Relaxed crystal structures

ZrRh3 (Pm-3m), relaxed in r2SCAN:
{"group": "Pm-3m", "cell": {"a": 3.93}, "sites": [["Zr", "1a", 0, 0, 0], ["Rh", "3c", 0, 0.5, 0.5]]}

LiRh2Zn (Fm-3m), relaxed in r2SCAN:
{"group": "Fm-3m", "cell": {"a": 5.898}, "sites": [["Li", "4a", 0, 0, 0], ["Zn", "4b", 0.5, 0.5, 0.5], ["Rh", "8c", 0.25, 0.25, 0.25]]}

MoTcRh2 (P4/mmm), relaxed in r2SCAN:
{"group": "P4/mmm", "cell": {"a": 3.813, "c": 3.904}, "sites": [["Mo", "1a", 0, 0, 0], ["Tc", "1c", 0.5, 0.5, 0], ["Rh", "2e", 0, 0.5, 0.5]]}

MoReRh2 (P4/mmm), relaxed in r2SCAN:
{"group": "P4/mmm", "cell": {"a": 3.815, "c": 3.924}, "sites": [["Mo", "1a", 0, 0, 0], ["Re", "1c", 0.5, 0.5, 0], ["Rh", "2e", 0, 0.5, 0.5]]}

MoTcRh2 (I-4m2), relaxed in r2SCAN:
{"group": "I-4m2", "cell": {"a": 3.888, "c": 7.535}, "sites": [["Mo", "2a", 0, 0, 0], ["Rh", "2b", 0, 0, 0.5], ["Tc", "2c", 0, 0.5, 0.25], ["Rh", "2d", 0, 0.5, 0.75]]}

MoTcRh2 (I4/mmm), relaxed in r2SCAN:
{"group": "I4/mmm", "cell": {"a": 3.806, "c": 7.827}, "sites": [["Mo", "2a", 0, 0, 0], ["Tc", "2b", 0, 0, 0.5], ["Rh", "4d", 0, 0.5, 0.25]]}

MoTcRh2 (P-6m2), relaxed in r2SCAN:
{"group": "P-6m2", "cell": {"a": 2.738, "c": 8.74}, "sites": [["Mo", "1a", 0, 0, 0], ["Tc", "1b", 0, 0, 0.5], ["Rh", "2h", "1/3", "2/3", 0.2532]]}

Rh3Sn (I4/mmm), relaxed in r2SCAN:
{"group": "I4/mmm", "cell": {"a": 3.996, "c": 7.58}, "sites": [["Sn", "2a", 0, 0, 0], ["Rh", "2b", 0, 0, 0.5], ["Rh", "4d", 0, 0.5, 0.25]]}

Rh2IrSn (I4/mmm), relaxed in r2SCAN:
{"group": "I4/mmm", "cell": {"a": 3.981, "c": 7.682}, "sites": [["Sn", "2a", 0, 0, 0], ["Ir", "2b", 0, 0, 0.5], ["Rh", "4d", 0, 0.5, 0.25]]}

Rh3Pb (Pm-3m), relaxed in r2SCAN:
{"group": "Pm-3m", "cell": {"a": 3.985}, "sites": [["Pb", "1a", 0, 0, 0], ["Rh", "3c", 0, 0.5, 0.5]]}

Rh2PtIn (I4/mmm), relaxed in r2SCAN:
{"group": "I4/mmm", "cell": {"a": 4.039, "c": 7.6}, "sites": [["In", "2a", 0, 0, 0], ["Pt", "2b", 0, 0, 0.5], ["Rh", "4d", 0, 0.5, 0.25]]}

MoTcRh2 (Pmm2), relaxed in r2SCAN:
{"group": "Pmm2", "cell": {"a": 2.709, "b": 4.359, "c": 4.786}, "sites": [["Mo", "1a", 0, 0, 0], ["Tc", "1b", 0, 0.5, 0.3312], ["Rh", "1c", 0.5, 0, 0.4915], ["Rh", "1d", 0.5, 0.5, 0.8286]]}

WTcRh2 (P4/mmm), relaxed in r2SCAN:
{"group": "P4/mmm", "cell": {"a": 3.818, "c": 3.907}, "sites": [["W", "1a", 0, 0, 0], ["Tc", "1c", 0.5, 0.5, 0], ["Rh", "2e", 0, 0.5, 0.5]]}

TaRuRh2 (P4/mmm), relaxed in r2SCAN:
{"group": "P4/mmm", "cell": {"a": 3.848, "c": 3.9}, "sites": [["Ta", "1a", 0, 0, 0], ["Ru", "1c", 0.5, 0.5, 0], ["Rh", "2e", 0, 0.5, 0.5]]}

MoTcRh2 (I-4m2), relaxed in PBEsol:
{"group": "I-4m2", "cell": {"a": 3.863, "c": 7.515}, "sites": [["Mo", "2a", 0, 0, 0], ["Rh", "2b", 0, 0, 0.5], ["Tc", "2c", 0, 0.5, 0.25], ["Rh", "2d", 0, 0.5, 0.75]]}
